Relaxed structures: CaTiP2O8

In CaTiP2O8, one P atom in 6 was replaced by Si, Ge or As. All runs used one cell of 36 atoms, in which the atoms and the lattice relaxed.

Si substituting for P in CaTiP2O8 (C2/m), 1 in 6, spin-polarized, relaxed in HSE06:
36
Lattice="-8.1422 0.0031 -0.0254 3.97 -2.6202 6.9686 -0.1041 5.2497 6.9606" pbc="T T T"
O -2.363 0.112 0.487
P -2.923 0.039 1.886
O -7.887 1.372 2.037
O -3.849 1.264 2.115
O -1.858 0.01 2.97
Ti -0.007 0.001 3.454
Ti -4.145 2.628 3.515
O -6.417 0.01 3.892
O -2.304 2.626 3.948
O -4.44 -1.375 4.942
O -0.374 -1.339 4.884
O -0.403 1.317 4.909
Si -5.278 -0.001 5.017
O -4.44 1.373 4.963
P -1.24 2.613 5.048
O -1.797 2.723 6.437
O 2.166 -0.005 6.574
Ca -0.112 5.074 6.938
Ca -0.253 -0.064 6.977
Ca -4.1 2.734 6.958
O -6.442 2.56 7.445
O -2.453 0.041 7.455
P -3.04 0.024 8.832
P 1.076 2.585 8.84
O -3.914 1.292 9.009
O 0.179 1.337 9.027
O 0.192 3.861 8.995
O -3.892 4.003 9.009
O -1.979 0.02 9.946
O 2.112 2.62 9.971
Ti -4.218 2.635 10.443
O -2.385 2.642 10.862
O 3.669 1.214 11.79
O -0.46 1.398 11.837
P -1.366 2.651 12.005
O -1.978 2.638 13.373

Si substituting for P in CaTiP2O8 (C2/m), 1 in 6, spin-polarized, relaxed in PBEsol:
36
Lattice="-8.1238 0.0012 -0.039 3.9721 -2.6258 6.9131 -0.091 5.2552 6.8954" pbc="T T T"
O -2.344 0.088 0.435
P -2.924 0.029 1.85
O -3.847 1.271 2.045
O -7.872 1.363 1.986
O -1.867 0.004 2.954
Ti 0 0.008 3.437
Ti -4.13 2.612 3.489
O -6.395 0.002 3.867
O -2.268 2.641 3.858
O -4.373 -1.358 4.868
O -0.369 -1.343 4.87
O -0.375 1.339 4.875
O -4.378 1.354 4.898
Si -5.276 -0.006 5.046
P -1.243 2.629 5.008
O -1.848 2.705 6.392
O 2.192 -0.015 6.578
Ca -0.116 -0.014 6.91
Ca -4.118 2.648 6.888
Ca -0.11 5.213 6.885
O -6.444 2.555 7.316
O -2.378 0.011 7.358
P -3.002 0.012 8.731
P 1.062 2.595 8.751
O -3.891 1.283 8.899
O 0.157 1.347 8.932
O 0.187 3.885 8.885
O -3.886 3.992 8.879
O -1.968 0.002 9.885
O 2.115 2.629 9.877
Ti -4.188 2.642 10.35
O -2.34 2.621 10.729
O 3.668 1.245 11.735
O -0.417 1.383 11.755
P -1.344 2.637 11.908
O -1.99 2.597 13.274

Si substituting for P in CaTiP2O8 (C2/m), 1 in 6, spin-polarized, relaxed in r2SCAN:
36
Lattice="-8.0907 0.0037 -0.0055 3.9282 -2.6275 6.9133 -0.1207 5.2593 6.9135" pbc="T T T"
O -2.364 0.122 0.468
P -2.933 0.04 1.873
O -7.865 1.37 2.015
O -3.863 1.265 2.092
O -1.88 0.011 2.971
Ti -0.011 0.002 3.434
Ti -4.133 2.627 3.508
O -6.356 0.01 3.868
O -2.272 2.632 3.903
O -4.394 -1.372 4.93
O -0.352 -1.347 4.867
O -0.383 1.325 4.89
Si -5.25 -0.004 5.036
O -4.391 1.364 4.953
P -1.226 2.622 5.023
O -1.795 2.735 6.412
O 2.149 -0.003 6.552
Ca -0.227 -0.058 6.931
Ca -4.094 2.699 6.924
Ca -0.134 5.117 6.896
O -2.458 0.048 7.393
O -6.442 2.556 7.388
P -3.06 0.021 8.766
P 1.019 2.585 8.771
O -3.943 1.287 8.943
O 0.14 3.866 8.915
O -3.913 4.008 8.932
O 0.12 1.338 8.952
O -2.022 0.016 9.906
O 2.047 2.622 9.911
Ti -4.216 2.64 10.386
O -2.367 2.644 10.775
O 3.646 1.218 11.718
O -0.459 1.395 11.78
P -1.367 2.652 11.939
O -1.992 2.64 13.305

Ge substituting for P in CaTiP2O8 (C2/m), 1 in 6, spin-polarized, relaxed in HSE06:
36
Lattice="-8.1653 0.0036 -0.0141 3.9717 -2.6352 6.9657 -0.1145 5.2847 6.9656" pbc="T T T"
O -2.412 0.062 0.491
P -2.954 0.04 1.902
O -3.865 1.277 2.12
O -7.938 1.407 2.074
O -1.881 0.013 2.972
Ti -0.025 0.012 3.442
Ti -4.15 2.664 3.51
O -6.468 0.018 3.861
O -2.297 2.646 3.922
O -0.4 -1.324 4.892
O -0.434 1.304 4.925
O -4.41 -1.49 5.009
O -4.404 1.486 5.017
P -1.242 2.619 5.026
Ge -5.28 -0.001 5.101
O -1.793 2.778 6.417
O 2.097 -0.004 6.738
Ca -0.114 4.974 6.923
Ca -0.33 -0.076 6.981
Ca -4.115 2.907 6.956
O -2.514 0.01 7.441
O -6.468 2.616 7.464
P -3.075 0.029 8.829
P 1.072 2.605 8.85
O -3.918 1.32 8.999
O 0.183 1.348 9.011
O 0.172 3.872 9.016
O -3.949 4.051 9.061
O -1.983 0.027 9.919
O 2.109 2.632 9.981
Ti -4.234 2.632 10.449
O -2.391 2.66 10.845
O 3.704 1.174 11.75
O -0.435 1.454 11.79
P -1.373 2.68 11.986
O -1.974 2.61 13.361

Ge substituting for P in CaTiP2O8 (C2/m), 1 in 6, spin-polarized, relaxed in PBEsol:
36
Lattice="-8.1526 0.0038 -0.034 3.9825 -2.6405 6.9047 -0.0975 5.2868 6.8913" pbc="T T T"
O -2.37 0.084 0.435
P -2.946 0.043 1.855
O -7.925 1.388 1.993
O -3.87 1.281 2.052
O -1.883 0.011 2.95
Ti -0.014 0.014 3.416
Ti -4.146 2.64 3.484
O -6.435 0.01 3.79
O -2.271 2.66 3.844
O -4.352 -1.463 4.931
O -0.379 -1.334 4.864
O -0.398 1.322 4.875
O -4.349 1.455 4.949
P -1.236 2.634 4.982
Ge -5.31 -0.005 5.12
O -1.815 2.76 6.378
O 2.093 0.005 6.736
Ca -0.23 -0.03 6.909
Ca -4.097 2.782 6.885
Ca -0.107 5.093 6.866
O -2.452 0.009 7.323
O -6.449 2.59 7.32
P -3.043 0.018 8.711
P 1.074 2.6 8.752
O -3.904 1.308 8.882
O 0.172 1.351 8.911
O 0.183 3.883 8.885
O -3.916 4.037 8.896
O -1.971 0.008 9.837
O 2.124 2.64 9.879
Ti -4.196 2.649 10.343
O -2.34 2.643 10.7
O 3.721 1.204 11.679
O -0.402 1.428 11.714
P -1.347 2.666 11.88
O -1.987 2.6 13.249

Ge substituting for P in CaTiP2O8 (C2/m), 1 in 6, spin-polarized, relaxed in r2SCAN:
36
Lattice="-8.115 0.0057 0.0015 3.9347 -2.6432 6.9092 -0.1285 5.2904 6.9137" pbc="T T T"
O -2.395 0.09 0.474
P -2.957 0.046 1.886
O -7.917 1.402 2.037
O -3.879 1.276 2.096
O -1.899 0.015 2.975
Ti -0.025 0.011 3.418
Ti -4.142 2.656 3.503
O -6.397 0.02 3.812
O -2.268 2.649 3.88
O -0.367 -1.335 4.868
O -0.408 1.309 4.901
O -4.37 -1.482 4.993
O -4.361 1.472 5.003
P -1.224 2.626 4.999
Ge -5.268 -0.003 5.116
O -1.781 2.787 6.391
O 2.066 0.007 6.719
Ca -0.318 -0.08 6.935
Ca -4.096 2.854 6.921
Ca -0.132 5.016 6.88
O -2.522 0.024 7.365
O -6.458 2.601 7.397
P -3.096 0.027 8.752
P 1.023 2.594 8.776
O -3.947 1.316 8.923
O 0.13 1.341 8.931
O 0.128 3.867 8.93
O -3.956 4.053 8.969
O -2.023 0.023 9.867
O 2.051 2.628 9.915
Ti -4.227 2.641 10.387
O -2.369 2.663 10.755
O 3.689 1.175 11.672
O -0.435 1.444 11.734
P -1.367 2.679 11.915
O -1.981 2.624 13.289
